Relaxed structures from a DFT study of gaseous Ir(C2H4)2; name: bis(ethylene)iridium

They can include metastable forms and fragments. An ion may have rearranged or come apart. Learned potentials proposed many of the starting structures.

The neutral form of Ir(C2H4)2 (4 C, 8 H and 1 Ir atoms, doublet), relaxed in ωB97X-D3(BJ):
13
pbc="F F F"
Ir 0 0 0
C -0.708 1.302 1.513
C 0.03 0.258 2.102
H -1.804 1.292 1.532
H -0.265 2.297 1.385
H -0.479 -0.582 2.589
H 1.059 0.424 2.443
C -0.25 -1.162 -1.753
C 0.928 -0.399 -1.862
H -0.205 -2.229 -1.503
H -1.165 -0.857 -2.276
H 0.949 0.513 -2.47
H 1.91 -0.86 -1.699

The cation of Ir(C2H4)2 (4 C, 8 H and 1 Ir atoms, charge +1, singlet), relaxed in ωB97X-D3(BJ):
13
pbc="F F F"
Ir -0.651 -0.956 0.301
C -0.931 0.961 0.961
C 0.216 0.377 1.589
H -1.892 0.991 1.5
H -0.821 1.744 0.203
H 0.129 -0.04 2.605
H 1.228 0.704 1.326
C 0.952 -0.93 -0.97
C -0.196 -0.348 -1.599
H 1.798 -0.308 -0.656
H 1.221 -1.976 -1.186
H -0.801 -0.951 -2.294
H -0.252 0.731 -1.779

The anion of Ir(C2H4)2 (4 C, 8 H and 1 Ir atoms, charge -1, singlet), relaxed in ωB97X-D3(BJ):
13
pbc="F F F"
Ir -0.582 -0.054 0.226
C -0.008 -1.797 1.246
C 0.799 -1.546 0.063
H 0.419 -1.71 2.256
H -0.769 -2.595 1.174
H 1.848 -1.223 0.181
H 0.663 -2.195 -0.819
C -1.127 1.692 -0.806
C 0.29 1.647 -0.485
H -1.759 2.361 -0.194
H -1.478 1.611 -1.845
H 0.679 2.32 0.298
H 1.025 1.489 -1.294
